Relaxed structures: Pm-3m HoTl(110) on Fm-3m LiCl(100)

2 cells of HoTl(110) on 3 of LiCl(100), with [001] along [011]; the film is strained by +2.2% and −3.7% in the plane and +1.8% along its normal. The learned potential PET-MAD placed the film on the substrate, for up to three pairs of terminations. DFT then relaxed up to 6 Å on each side of the interface, with the rest of the substrate held and the rest of the film rigid, and the same atoms of each slab alone.

The interface (24 Cl, 10 Ho, 24 Li and 10 Tl atoms), relaxed in r2SCAN+rVV10:
68
Lattice="3.5939 0 0 0 10.7818 0 0 0 46.08" pbc="T T F"
Cl 0.003 3.591 7.036
Cl 0.003 7.185 7.036
Cl 0.003 10.779 7.036
Li 1.8 1.8 7.212
Li 1.8 5.394 7.212
Li 1.8 8.988 7.212
Li 0.009 0.006 9.577
Cl 1.797 1.795 9.643
Li 0.009 3.6 9.577
Cl 1.797 5.388 9.643
Li 0.009 7.194 9.577
Cl 1.797 8.982 9.643
Cl 0 0 12.161
Li 1.797 1.797 12.161
Cl 0 3.594 12.161
Li 1.797 5.391 12.161
Cl 0 7.188 12.161
Li 1.797 8.985 12.161
Li 0 0 14.703
Cl 1.797 1.797 14.703
Li 0 3.594 14.703
Cl 1.797 5.391 14.703
Li 0 7.188 14.703
Cl 1.797 8.985 14.703
Cl 0 0 17.244
Li 1.797 1.797 17.244
Cl 0 3.594 17.244
Li 1.797 5.391 17.244
Cl 0 7.188 17.244
Li 1.797 8.985 17.244
Li 0 0 19.785
Cl 1.797 1.797 19.785
Li 0 3.594 19.785
Cl 1.797 5.391 19.785
Li 0 7.188 19.785
Cl 1.797 8.985 19.785
Li 1.798 1.784 22.254
Cl 0.001 3.664 22.279
Li 1.798 5.42 22.333
Cl 0.001 10.729 22.302
Li 1.799 8.986 22.357
Cl 0.001 7.198 22.489
Cl 1.799 1.824 24.611
Li 0.003 3.449 24.773
Li 0.002 0.204 24.909
Cl 1.8 5.261 25.095
Cl 1.8 9.131 25.149
Li 0.004 7.19 25.34
Ho 1.801 4.635 27.825
Tl 0.004 1.785 27.854
Ho 1.801 9.928 27.856
Tl 0.005 7.224 28.22
Ho 1.802 2.322 30.646
Tl 0.005 4.981 30.567
Tl 0.005 10.455 30.596
Ho 1.802 7.703 30.786
Tl 0.005 2.321 33.341
Ho 1.802 5.016 33.341
Tl 0.005 7.712 33.341
Ho 1.802 10.407 33.341
Ho 1.801 2.33 36.055
Tl 0.003 5.029 36.056
Ho 1.801 7.721 36.055
Tl 0.003 10.419 36.056
Ho 1.797 5.028 38.767
Ho 1.797 10.419 38.767
Tl 3.593 2.33 38.926
Tl 3.593 7.721 38.926

The strained slab of Pm-3m HoTl(110) alone (10 Ho and 10 Tl atoms), relaxed in r2SCAN+rVV10:
20
Lattice="3.5939 0 0 0 10.7818 0 0 0 25.6" pbc="T T F"
Tl 0.027 3.388 7.308
Tl 0.027 8.778 7.31
Ho 1.825 0.599 7.416
Ho 1.825 5.99 7.416
Tl 0.025 0.141 10.058
Ho 1.82 2.831 10.126
Tl 0.025 5.531 10.058
Ho 1.82 8.222 10.127
Tl 0.024 2.563 12.77
Ho 1.821 5.259 12.77
Tl 0.024 7.954 12.77
Ho 1.821 10.65 12.77
Ho 1.82 2.572 15.484
Tl 0.021 5.271 15.485
Ho 1.82 7.963 15.484
Tl 0.021 10.662 15.485
Ho 1.816 5.27 18.196
Ho 1.816 10.661 18.196
Tl 0.017 2.572 18.355
Tl 0.017 7.963 18.355
